Relaxed structures from a DFT study of interstitial H in amorphous In-Ga-Zn oxide (In:Ga:Zn = 3:1:2)

They can include metastable forms and reference structures, such as a clean host or a free molecule. Learned potentials proposed many of the starting structures, and made any amorphous part.

A periodic cell (Ga12HIn36O96Zn24, charge +1), relaxed in HSE06:
169
Lattice="12.8884 0 0 0 12.8884 0 0 0 12.8884" pbc="T T T"
In 10.544 2.042 0.026
Zn 3.469 1.111 0.103
In 0.572 12.41 0.137
O 9.779 10.283 0.166
O 9.121 0.275 0.329
In 9.186 5.053 0.251
O 10.522 6.88 0.322
O 12.682 9.815 0.443
O 4.363 2.838 0.529
In 6.514 3.004 0.553
O 8.619 2.781 0.824
O 4.813 10.435 1.123
O 0.474 7.189 1.151
O 1.953 1.087 1.258
O 0.264 4.49 1.3
O 7.975 7.595 1.439
Zn 11.188 10.777 1.365
Ga 5.691 12.208 1.444
In 6.431 9.117 1.488
In 0.305 2.427 1.63
O 5.075 7.392 1.617
In 1.385 9.064 1.634
O 7.388 11.358 1.631
Zn 6.537 6.055 1.655
Ga 8.429 1.221 1.856
O 12.349 12.401 1.872
O 6.58 1.107 2.013
In 11.785 6.034 1.994
O 2.136 10.995 2.055
O 11.155 2.219 2.203
O 9.827 5.189 2.241
O 6.066 4.233 2.254
Zn 4.225 3.612 2.399
O 3.053 5.048 2.821
Zn 2.957 0.893 2.943
O 4.594 12.408 2.958
O 2.786 8.516 3.155
In 3.949 10.36 3.151
O 10.492 10.921 3.191
O 9.135 0.376 3.308
Zn 11.08 0.461 3.333
In 9.053 7.013 3.255
O 11.049 7.592 3.258
O 5.954 9.607 3.429
O 1.129 2.55 3.518
In 8.448 11.084 3.468
In 0.725 11.718 3.468
In 3.803 6.757 3.637
O 0.224 9.686 3.644
O 8.351 3.068 3.651
O 7.111 6.384 3.721
O 4.202 2.177 3.78
In 10.316 3.754 3.781
In 1.328 4.625 3.883
O 12.159 4.957 3.891
In 5.809 0.777 4.063
O 8.719 9.028 4.216
In 6.892 4.305 4.253
In 11.08 9.397 4.436
O 2.194 12.874 4.458
O 12.388 0.054 4.789
O 1.763 6.578 4.768
In 6.716 8.33 4.805
O 7.234 12.129 4.756
Zn 8.52 1.516 4.87
Zn 11.572 6.456 5
In 1.506 8.748 5.017
O 9.782 5.682 5.053
O 10.309 2.145 5.231
O 5.103 4.627 5.181
O 3.505 10.212 5.232
In 0.919 1.717 5.378
Zn 3.788 3.208 5.415
O 4.75 7.377 5.413
O 6.715 1.924 5.567
O 2.001 3.916 5.768
O 12.062 8.081 5.839
In 2.944 11.947 6.241
O 1.099 10.564 6.281
O 7.274 7.212 6.437
Ga 6.625 11.524 6.39
O 5.132 12.673 6.422
Zn 4.228 8.936 6.53
O 6.358 9.727 6.466
O 10.833 10.524 6.457
Zn 8.858 6.117 6.649
O 12.541 2.821 6.719
In 2.09 5.972 6.744
O 7.513 4.602 6.779
In 5.708 5.802 6.801
In 12.535 12.001 6.754
O 2.236 8.105 6.948
O 1.477 0.516 6.98
Ga 5.669 1.495 7.047
Ga 10.844 2.165 6.956
O 4.016 2.24 7.159
Zn 10.948 8.662 7.339
H 3.8 4.142 7.52
Zn 9.708 11.76 7.451
O 11.088 0.443 7.661
O 3.82 5.107 7.698
O 7.83 12.02 7.687
O 0.533 5.497 7.997
O 9.687 3.008 8.084
Ga 0.399 3.676 8.145
O 9.366 7.695 8.064
In 7.124 8.466 8.057
In 1.051 9.429 8.069
Ga 7.919 3.516 8.172
O 3.159 11.862 8.389
O 6.577 2.246 8.502
O 4.628 9.05 8.458
In 2.738 1.181 8.62
O 12.828 11.196 8.743
O 6.133 6.617 8.81
O 12.254 8.498 8.854
O 1.998 3.183 8.985
Ga 3.791 10.431 9.331
Zn 12.631 6.556 9.422
O 10.028 11.551 9.445
Zn 4.474 7.374 9.503
O 12.183 3.141 9.559
O 10.863 5.796 9.634
Zn 8.054 11.344 9.557
Zn 2.954 4.767 9.707
O 7.503 9.528 9.678
In 11.488 0.331 9.804
O 0.897 0.772 9.846
O 8.107 4.331 9.814
O 2.784 6.664 9.816
Ga 9.748 7.199 9.829
O 2.102 9.742 9.872
O 4.386 1.161 10.063
Ga 5.622 2.532 10.123
In 10.242 3.82 10.051
In 11.451 10.219 10.101
Zn 1.271 11.732 10.236
O 4.946 4.24 10.487
In 6.734 5.713 10.713
O 10.099 1.582 10.795
O 4.76 10.742 10.845
In 0.745 2.533 10.905
Zn 2.072 8.071 10.937
O 10.565 8.558 10.956
Zn 6.155 9.331 11.031
Zn 5.462 12.616 11.025
O 8.431 6.936 11.082
O 7.482 12.162 11.24
O 0.454 6.938 11.267
O 12.239 11.82 11.281
Zn 8.319 1.048 11.383
O 5.338 7.535 11.412
O 6.725 2.109 11.523
O 1.957 3.994 11.594
O 2.246 12.026 11.939
O 10.577 3.993 12.114
Zn 3.881 4.185 12.173
In 12.057 8.045 12.461
O 7.301 9.65 12.536
O 12.635 1.633 12.581
In 8.978 8.347 12.588
Zn 3.542 10.73 12.566
O 2.808 8.735 12.694
O 7.118 5.069 12.756
In 1.304 5.617 12.799
Ga 8.314 11.38 12.829
O 4.927 12.857 12.834
O 3.328 5.872 12.858
Ga 4.173 7.457 12.883

A periodic cell (Ga12HIn36O96Zn24, charge +1), relaxed in r2SCAN:
169
Lattice="12.8884 0 0 0 12.8884 0 0 0 12.8884" pbc="T T T"
Zn 3.417 1.019 0.049
In 10.497 2.054 0.049
Ga 4.172 7.421 0.006
In 9.142 5.089 0.204
O 9.8 10.32 0.173
In 0.631 12.278 0.25
O 9.076 0.339 0.348
O 10.526 6.9 0.354
O 4.28 2.793 0.514
In 6.446 2.987 0.542
O 12.703 9.873 0.462
O 8.575 2.844 0.787
O 0.208 4.441 1.133
O 0.483 7.175 1.137
O 4.812 10.434 1.135
O 1.926 1.062 1.252
O 7.962 7.574 1.434
Zn 11.173 10.801 1.407
In 6.436 9.115 1.485
Ga 5.708 12.237 1.46
O 7.384 11.354 1.635
In 0.271 2.406 1.653
Zn 6.516 6.016 1.684
O 5.064 7.376 1.651
In 1.389 9.041 1.663
O 12.322 12.417 1.93
O 6.554 1.121 2.035
Ga 8.409 1.37 1.952
In 11.79 5.976 1.961
O 2.091 11.022 2.03
O 11.112 2.237 2.24
O 9.804 5.151 2.223
O 6.011 4.192 2.269
Zn 4.16 3.592 2.394
O 2.992 5.045 2.777
Zn 2.919 0.949 2.939
O 4.572 12.412 2.958
In 3.962 10.358 3.143
In 9.059 6.97 3.236
O 2.808 8.507 3.164
O 10.497 10.89 3.227
O 9.153 0.326 3.256
O 11.069 7.536 3.267
Zn 11.07 0.467 3.36
O 6.031 9.676 3.445
O 1.148 2.544 3.508
In 8.436 11.067 3.472
In 0.707 11.705 3.524
O 8.31 2.92 3.57
In 3.836 6.708 3.639
O 0.222 9.651 3.637
O 7.12 6.316 3.72
O 4.158 2.203 3.822
In 10.276 3.713 3.78
O 12.169 4.918 3.863
In 1.344 4.615 3.955
In 5.748 0.787 4.095
O 8.741 8.985 4.229
In 6.865 4.206 4.276
O 2.191 0.012 4.46
In 11.066 9.345 4.452
O 12.374 0.09 4.808
O 1.8 6.562 4.817
In 6.726 8.299 4.792
O 7.346 12.226 4.823
Zn 8.472 1.357 4.875
Zn 11.583 6.409 4.997
In 1.532 8.749 5.019
O 5.035 4.689 5.105
O 9.794 5.596 5.057
O 10.223 2.092 5.235
O 3.514 10.221 5.219
In 0.953 1.747 5.412
O 4.765 7.435 5.383
Zn 3.808 3.256 5.517
O 6.672 1.999 5.559
O 1.968 3.824 5.829
O 12.05 8.035 5.861
O 1.075 10.598 6.241
In 2.949 11.965 6.215
O 5.158 12.661 6.349
O 7.265 7.178 6.44
Ga 6.659 11.523 6.401
Zn 4.259 8.969 6.528
O 6.4 9.728 6.458
O 10.825 10.505 6.493
Zn 8.83 6.072 6.616
O 12.471 2.845 6.697
O 7.462 4.563 6.729
In 5.644 5.798 6.813
In 2.167 6.06 6.817
In 12.508 12.028 6.756
Ga 10.791 2.149 6.945
O 1.44 0.495 7.016
Ga 5.656 1.481 7.041
O 2.261 8.201 6.966
O 3.948 2.084 7.139
Zn 10.941 8.631 7.356
Zn 9.686 11.725 7.471
O 11.046 0.445 7.682
O 3.841 5.34 7.739
O 7.819 12.031 7.738
H 2.667 3.346 7.817
O 0.499 5.566 7.957
O 9.676 3.039 8.078
Ga 0.315 3.759 8.087
O 9.362 7.668 8.079
In 7.161 8.455 8.063
In 1.058 9.503 8.074
Ga 7.894 3.526 8.162
O 3.211 11.813 8.349
O 6.56 2.234 8.49
O 4.668 9.046 8.454
O 2.114 3.269 8.627
In 2.749 1.041 8.669
O 12.835 11.267 8.768
O 6.194 6.64 8.86
O 12.266 8.535 8.862
Ga 3.817 10.406 9.343
Zn 12.65 6.595 9.423
Zn 4.466 7.337 9.427
O 10.02 11.537 9.474
O 12.251 3.177 9.564
Zn 3.134 4.863 9.59
O 10.893 5.79 9.623
Zn 8.048 11.321 9.592
O 7.551 9.492 9.72
In 11.463 0.302 9.817
O 8.088 4.328 9.809
O 0.989 0.832 9.905
O 2.765 6.733 9.878
Ga 9.746 7.166 9.85
O 2.1 9.802 9.908
In 10.241 3.817 10.043
O 4.379 1.132 10.089
Ga 5.61 2.518 10.107
In 11.461 10.206 10.117
Zn 1.257 11.746 10.308
O 4.929 4.225 10.467
In 6.71 5.722 10.737
O 10.096 1.603 10.774
O 4.788 10.73 10.855
In 0.654 2.523 11.047
Zn 2.072 8.133 10.971
O 10.547 8.55 10.967
Zn 6.161 9.29 11.036
Zn 5.504 12.607 11.035
O 8.488 6.841 11.164
O 7.494 12.176 11.248
O 0.437 6.995 11.251
O 12.282 11.818 11.304
Zn 8.316 1.073 11.395
O 1.967 4.035 11.363
O 5.343 7.52 11.433
O 6.703 2.098 11.51
O 2.308 12.06 11.966
O 10.579 4.007 12.107
Zn 3.835 4.131 12.138
In 12.054 8.079 12.491
O 7.311 9.667 12.531
O 12.572 1.578 12.63
In 8.984 8.368 12.597
Zn 3.579 10.71 12.561
In 1.298 5.618 12.707
O 2.822 8.736 12.724
O 7.039 5.064 12.771
O 4.956 12.861 12.834
O 3.33 5.826 12.854
Ga 8.329 11.427 12.855

A periodic cell (Ga12HIn36O96Zn24, charge +1), relaxed in HSE06:
169
Lattice="12.8884 0 0 0 12.8884 0 0 0 12.8884" pbc="T T T"
Zn 3.472 1.096 0.13
In 10.515 2.089 0.081
O 3.304 5.779 0.095
O 9.782 10.292 0.149
In 9.184 5.17 0.176
In 0.59 12.348 0.22
O 9.127 0.246 0.309
O 10.531 6.931 0.335
O 12.685 9.871 0.436
O 4.345 2.825 0.536
In 6.511 3.012 0.585
O 8.603 2.728 0.856
O 0.213 4.469 1.109
O 0.482 7.195 1.102
O 4.803 10.422 1.141
O 1.939 1.101 1.272
O 7.964 7.583 1.42
Zn 11.157 10.8 1.381
In 6.4 9.079 1.465
Ga 5.679 12.2 1.454
In 1.377 9.067 1.628
O 7.384 11.375 1.619
In 0.308 2.46 1.666
Zn 6.524 6.034 1.667
O 5.036 7.359 1.661
Ga 8.395 1.145 1.834
In 11.816 6.009 1.948
O 12.317 12.408 1.913
O 6.548 1.087 2.023
O 2.097 11.018 2.053
O 11.163 2.251 2.239
O 9.836 5.185 2.188
O 6.031 4.219 2.279
Zn 4.194 3.597 2.417
O 3.034 5.023 2.891
Zn 2.949 0.904 2.959
O 4.571 12.403 2.963
In 3.946 10.354 3.145
In 9.069 6.991 3.221
O 11.066 7.569 3.231
O 2.755 8.534 3.153
O 10.448 10.898 3.191
O 9.121 0.367 3.305
Zn 11.059 0.503 3.365
O 5.998 9.624 3.414
In 8.405 11.037 3.465
In 0.697 11.712 3.5
O 1.128 2.577 3.556
In 3.802 6.778 3.571
O 0.194 9.682 3.632
O 8.339 3.093 3.677
O 7.131 6.365 3.704
O 4.188 2.173 3.823
In 10.301 3.765 3.756
O 12.183 4.951 3.84
In 1.347 4.63 3.997
In 5.787 0.761 4.086
O 8.727 8.984 4.221
In 6.87 4.306 4.271
In 11.05 9.373 4.418
O 2.165 0.001 4.462
O 12.368 0.077 4.807
O 1.733 6.597 4.797
In 6.708 8.289 4.784
O 7.233 12.111 4.757
Zn 8.507 1.52 4.853
O 9.803 5.664 5.038
Zn 11.587 6.453 4.96
In 1.478 8.76 5.011
O 10.303 2.139 5.222
O 5.107 4.609 5.227
O 3.495 10.223 5.21
O 4.746 7.404 5.326
In 0.925 1.707 5.405
Zn 3.824 3.205 5.504
O 6.713 1.898 5.585
O 12.025 8.082 5.828
O 2.031 3.909 5.867
O 1.063 10.604 6.245
In 2.937 11.949 6.215
O 7.242 7.174 6.434
Ga 6.616 11.488 6.378
O 5.135 12.638 6.402
Zn 4.229 8.93 6.485
O 6.37 9.693 6.458
O 10.817 10.535 6.464
Zn 8.834 6.088 6.612
O 12.522 2.842 6.722
O 7.51 4.584 6.804
In 5.682 5.774 6.849
In 2.164 6.05 6.761
In 12.503 12.026 6.757
Ga 10.825 2.174 6.946
O 2.214 8.194 6.945
O 1.462 0.499 7.007
Ga 5.69 1.447 7.069
O 3.993 2.095 7.17
Zn 10.921 8.661 7.327
Zn 9.664 11.735 7.435
O 11.051 0.458 7.685
O 7.797 11.999 7.697
H 2.683 3.325 7.795
O 3.852 5.601 7.825
O 0.555 5.57 7.991
O 9.706 3.029 8.102
Ga 0.353 3.766 8.112
O 9.351 7.694 8.075
In 7.139 8.441 8.056
In 1.038 9.505 8.055
Ga 7.923 3.523 8.208
O 3.189 11.784 8.349
O 4.614 9.002 8.422
O 6.593 2.228 8.511
O 2.159 3.293 8.621
In 2.808 1.024 8.66
O 12.244 8.55 8.831
O 12.819 11.263 8.756
O 6.229 6.637 8.884
Zn 4.394 7.235 9.248
Ga 3.793 10.366 9.328
Zn 12.62 6.61 9.401
O 9.985 11.513 9.44
O 12.277 3.197 9.584
Zn 3.12 4.831 9.62
O 10.873 5.799 9.604
Zn 8.005 11.306 9.559
O 7.497 9.485 9.704
In 11.341 0.284 9.816
Ga 9.741 7.185 9.836
O 1.113 0.85 9.911
O 8.108 4.319 9.854
O 2.074 9.768 9.874
O 4.446 1.104 10.057
Ga 5.649 2.505 10.136
In 10.259 3.831 10.054
In 11.45 10.214 10.087
O 2.882 6.654 10.162
Zn 1.233 11.766 10.282
O 4.947 4.202 10.483
O 10.089 1.619 10.807
In 6.713 5.735 10.761
O 4.758 10.685 10.842
O 10.553 8.565 10.944
In 0.672 2.492 11.038
Zn 2.06 8.152 10.979
Zn 6.127 9.23 11.033
Zn 5.475 12.561 11.033
O 8.508 6.845 11.168
O 0.418 7.004 11.232
O 7.48 12.167 11.23
O 12.226 11.864 11.259
Zn 8.311 1.059 11.42
O 1.97 3.998 11.395
O 5.423 7.46 11.538
O 6.718 2.104 11.56
O 2.226 11.98 11.974
O 10.555 4.012 12.113
Zn 3.848 4.151 12.151
In 12.05 8.091 12.468
O 7.287 9.656 12.531
O 12.587 1.603 12.645
In 8.973 8.373 12.586
Zn 3.556 10.704 12.565
In 1.295 5.628 12.661
O 2.826 8.713 12.739
O 7.106 5.05 12.789
Ga 8.298 11.37 12.817
O 4.9 12.812 12.832
Ga 4.151 7.369 12.88

A periodic cell (Ga12HIn36O96Zn24, charge +1), relaxed in r2SCAN:
169
Lattice="12.8884 0 0 0 12.8884 0 0 0 12.8884" pbc="T T T"
In 10.515 2.041 0.022
In 1.325 5.571 0.021
Ga 4.188 7.439 0.005
Zn 3.48 1.16 0.128
In 9.188 5.099 0.216
O 9.804 10.312 0.177
In 0.574 12.315 0.161
O 9.097 0.309 0.33
O 10.557 6.904 0.356
O 4.382 2.866 0.48
In 6.516 3.032 0.53
O 12.709 9.844 0.465
O 8.621 2.829 0.8
O 4.806 10.429 1.133
O 1.94 1.027 1.215
O 0.487 7.187 1.197
O 7.979 7.59 1.438
Zn 11.19 10.773 1.41
Ga 5.678 12.222 1.419
O 0.27 4.495 1.478
In 6.44 9.122 1.484
In 0.288 2.379 1.584
O 5.07 7.394 1.646
O 7.373 11.382 1.618
Zn 6.541 6.056 1.669
In 1.416 9.058 1.667
Ga 8.431 1.301 1.887
O 12.35 12.391 1.913
O 6.569 1.137 1.966
In 11.753 6.05 2.035
O 2.148 11.002 2.084
O 11.127 2.202 2.218
O 9.789 5.185 2.245
Zn 4.214 3.663 2.31
O 6.075 4.239 2.255
O 3.011 5.067 2.722
Zn 2.904 0.93 2.927
O 4.587 12.44 2.939
O 2.8 8.52 3.235
In 3.975 10.377 3.189
O 10.456 10.946 3.213
O 9.123 0.358 3.287
Zn 11.068 0.409 3.34
In 9.034 7.008 3.281
O 11.037 7.588 3.308
O 6.059 9.713 3.436
O 1.146 2.483 3.457
In 8.381 11.092 3.486
In 0.738 11.708 3.516
O 8.328 2.985 3.6
O 0.179 9.67 3.626
O 4.179 2.225 3.71
O 7.086 6.402 3.731
In 3.833 6.703 3.664
In 10.304 3.697 3.751
In 1.265 4.595 3.765
In 5.797 0.856 3.996
O 12.097 4.928 3.961
In 6.919 4.3 4.268
O 8.735 9.037 4.261
O 2.213 0.018 4.477
In 11.028 9.406 4.463
O 1.752 6.499 4.747
O 12.387 0.058 4.815
In 6.706 8.368 4.83
O 7.245 12.254 4.809
Zn 8.492 1.442 4.878
O 5.044 4.772 5.01
In 1.384 8.639 5.007
O 9.729 5.676 5.07
Zn 11.532 6.424 5.057
O 10.266 2.109 5.245
Zn 3.763 3.366 5.239
O 3.68 10.314 5.278
In 0.953 1.751 5.385
O 4.754 7.45 5.408
O 6.664 2.037 5.521
O 1.956 3.823 5.681
O 12.089 8.058 5.854
O 1.119 10.551 6.236
In 2.947 11.957 6.261
Ga 6.613 11.588 6.427
O 7.243 7.22 6.458
Zn 4.168 8.941 6.542
O 6.435 9.787 6.488
O 10.826 10.495 6.488
O 5.119 12.754 6.52
O 12.544 2.802 6.748
O 7.451 4.598 6.709
In 2.14 5.902 6.723
Zn 8.824 6.14 6.659
In 5.636 5.829 6.785
In 12.541 11.993 6.759
O 2.239 8.085 6.91
O 1.511 0.533 7.014
Ga 5.723 1.541 7.034
Ga 10.839 2.152 6.958
O 4.015 2.334 7.123
Zn 10.956 8.627 7.361
H 3.966 3.257 7.484
Zn 9.694 11.754 7.451
O 3.853 5.076 7.578
O 11.084 0.429 7.671
O 7.83 12.107 7.718
O 0.569 5.457 8.003
O 9.683 3.035 8.062
Ga 7.924 3.573 8.138
O 9.369 7.667 8.078
In 7.117 8.489 8.077
In 1.064 9.395 8.054
Ga 0.418 3.642 8.183
O 4.655 9.038 8.448
O 3.121 11.813 8.43
O 6.575 2.298 8.48
In 2.673 1.079 8.733
O 12.849 11.157 8.731
O 6.156 6.63 8.844
O 12.268 8.45 8.863
O 2.034 3.153 9.07
Zn 3.178 4.763 9.416
Zn 12.69 6.514 9.441
Ga 3.785 10.385 9.358
O 10.018 11.543 9.444
Zn 4.471 7.361 9.488
O 12.183 3.081 9.568
O 10.908 5.771 9.623
Zn 8.045 11.36 9.562
O 7.552 9.527 9.715
In 11.473 0.33 9.824
O 8.111 4.362 9.79
O 2.801 6.605 9.804
Ga 9.778 7.16 9.843
O 0.871 0.72 9.893
O 2.11 9.655 9.879
O 4.414 1.127 10.011
In 10.243 3.807 10.05
Ga 5.636 2.516 10.113
In 11.439 10.191 10.086
Zn 1.238 11.646 10.254
O 4.932 4.216 10.428
In 6.734 5.739 10.722
O 10.063 1.599 10.771
O 4.774 10.716 10.857
In 0.728 2.501 10.953
Zn 2.1 7.989 10.958
O 10.58 8.531 10.97
Zn 6.174 9.323 11.041
Zn 5.465 12.591 11.013
O 8.497 6.874 11.141
O 7.469 12.165 11.245
O 0.481 6.867 11.302
O 12.218 11.78 11.28
Zn 8.311 1.044 11.373
O 5.355 7.541 11.42
O 6.727 2.104 11.507
O 2.228 11.929 11.912
O 1.881 3.76 11.984
O 10.617 4.012 12.119
Zn 3.81 4.148 12.057
In 12.109 8.049 12.467
O 7.324 9.662 12.535
O 12.571 1.55 12.584
In 9.011 8.368 12.599
Zn 3.546 10.703 12.575
O 7.091 5.084 12.748
O 2.811 8.71 12.713
O 3.349 5.854 12.776
Ga 8.329 11.408 12.844
O 4.888 12.851 12.806

A periodic cell (Ga12HIn36O96Zn24, charge +1), relaxed in HSE06:
169
Lattice="12.8884 0 0 0 12.8884 0 0 0 12.8884" pbc="T T T"
In 10.529 2.033 0.03
In 0.563 12.37 0.15
Zn 3.505 1.198 0.164
In 9.214 5.077 0.242
O 9.777 10.288 0.17
O 9.118 0.271 0.32
O 10.539 6.891 0.337
O 4.412 2.893 0.49
In 6.544 3.04 0.536
O 12.682 9.808 0.462
O 8.634 2.782 0.829
O 4.794 10.431 1.136
O 1.951 1.059 1.236
O 0.48 7.185 1.178
O 0.274 4.504 1.447
O 7.976 7.605 1.433
Zn 11.18 10.766 1.386
Ga 5.659 12.203 1.421
In 6.415 9.113 1.479
In 0.302 2.406 1.599
Zn 6.545 6.079 1.645
O 5.055 7.394 1.628
O 7.367 11.388 1.616
In 1.392 9.067 1.653
Ga 8.424 1.21 1.843
O 12.353 12.379 1.896
O 6.572 1.129 1.969
In 11.769 6.062 2.029
O 2.141 10.989 2.096
O 11.147 2.202 2.213
O 6.1 4.26 2.238
O 9.817 5.198 2.244
Zn 4.25 3.667 2.336
O 3.048 5.052 2.818
Zn 2.926 0.914 2.948
O 4.585 12.437 2.943
O 2.752 8.537 3.234
In 3.957 10.379 3.194
O 10.435 10.959 3.193
O 9.103 0.389 3.32
Zn 11.063 0.415 3.338
In 9.042 7.03 3.267
O 11.034 7.611 3.276
O 5.999 9.648 3.419
O 1.119 2.505 3.483
In 8.378 11.09 3.477
In 0.734 11.716 3.502
In 3.789 6.76 3.642
O 0.163 9.696 3.636
O 4.206 2.21 3.72
O 8.356 3.081 3.657
In 10.333 3.718 3.743
O 7.101 6.434 3.712
In 1.278 4.596 3.806
O 12.113 4.949 3.938
In 5.823 0.837 3.991
In 6.937 4.366 4.235
O 8.72 9.048 4.24
In 11.017 9.425 4.438
O 2.198 0.009 4.481
O 12.391 0.054 4.812
O 1.721 6.514 4.758
In 6.695 8.358 4.826
O 7.163 12.159 4.758
Zn 8.522 1.539 4.88
Zn 11.529 6.447 5.029
In 1.339 8.645 5.013
O 5.124 4.702 5.083
O 9.732 5.723 5.056
O 10.311 2.15 5.248
Zn 3.79 3.35 5.258
O 3.673 10.323 5.278
In 0.956 1.743 5.391
O 4.739 7.419 5.383
O 6.702 1.941 5.546
O 1.981 3.825 5.693
O 12.073 8.085 5.824
O 1.115 10.556 6.25
In 2.944 11.952 6.267
Ga 6.596 11.553 6.409
O 7.225 7.21 6.45
Zn 4.152 8.919 6.52
O 6.42 9.753 6.487
O 10.828 10.514 6.458
O 5.117 12.717 6.573
In 2.155 5.919 6.716
Zn 8.821 6.139 6.657
In 12.541 11.991 6.75
O 12.571 2.794 6.767
O 7.489 4.606 6.777
In 5.66 5.801 6.806
O 2.21 8.096 6.899
O 1.529 0.535 7.008
Ga 10.863 2.162 6.968
Ga 5.754 1.494 7.059
O 4.055 2.313 7.131
Zn 10.951 8.653 7.339
Zn 9.701 11.765 7.439
H 4.006 3.22 7.505
O 3.854 5.123 7.585
O 11.099 0.432 7.671
O 7.83 12.081 7.681
O 0.599 5.464 8.002
O 9.702 3.013 8.089
O 9.366 7.693 8.065
In 7.111 8.471 8.067
In 1.056 9.408 8.053
Ga 7.944 3.555 8.176
Ga 0.448 3.653 8.184
O 4.616 9.025 8.44
O 3.097 11.81 8.44
O 6.59 2.284 8.5
In 2.673 1.071 8.738
O 12.832 11.164 8.727
O 12.26 8.466 8.841
O 6.167 6.624 8.853
O 2.052 3.136 9.054
Zn 3.188 4.755 9.412
Zn 12.668 6.518 9.419
Ga 3.77 10.376 9.352
O 10.017 11.531 9.43
Zn 4.476 7.35 9.487
Zn 8.039 11.355 9.538
O 12.211 3.149 9.584
O 10.885 5.787 9.618
O 7.5 9.54 9.684
In 11.463 0.304 9.819
O 8.133 4.343 9.825
Ga 9.772 7.189 9.826
O 0.859 0.732 9.894
O 2.823 6.586 9.866
O 2.091 9.655 9.87
O 4.42 1.125 10.006
Ga 5.644 2.507 10.13
In 10.263 3.818 10.056
In 11.438 10.193 10.08
Zn 1.226 11.65 10.253
O 4.947 4.208 10.444
In 6.76 5.735 10.719
O 10.093 1.583 10.786
In 0.724 2.505 10.947
O 4.749 10.706 10.853
Zn 2.08 7.994 10.953
O 10.588 8.541 10.962
Zn 6.159 9.312 11.037
Zn 5.447 12.576 11.022
O 8.469 6.935 11.095
O 7.47 12.158 11.235
O 0.458 6.874 11.292
O 12.207 11.779 11.276
Zn 8.322 1.033 11.373
O 5.347 7.526 11.43
O 6.741 2.105 11.522
O 1.883 3.779 11.935
O 2.193 11.917 11.926
O 10.604 3.99 12.122
Zn 3.814 4.171 12.073
In 12.086 8.034 12.463
O 7.302 9.652 12.54
O 12.588 1.571 12.599
In 8.993 8.358 12.592
Zn 3.524 10.695 12.575
O 7.145 5.083 12.742
O 2.797 8.705 12.712
O 3.32 5.847 12.839
Ga 8.307 11.378 12.827
O 4.878 12.854 12.816
In 1.299 5.571 12.865
Ga 4.165 7.43 12.883
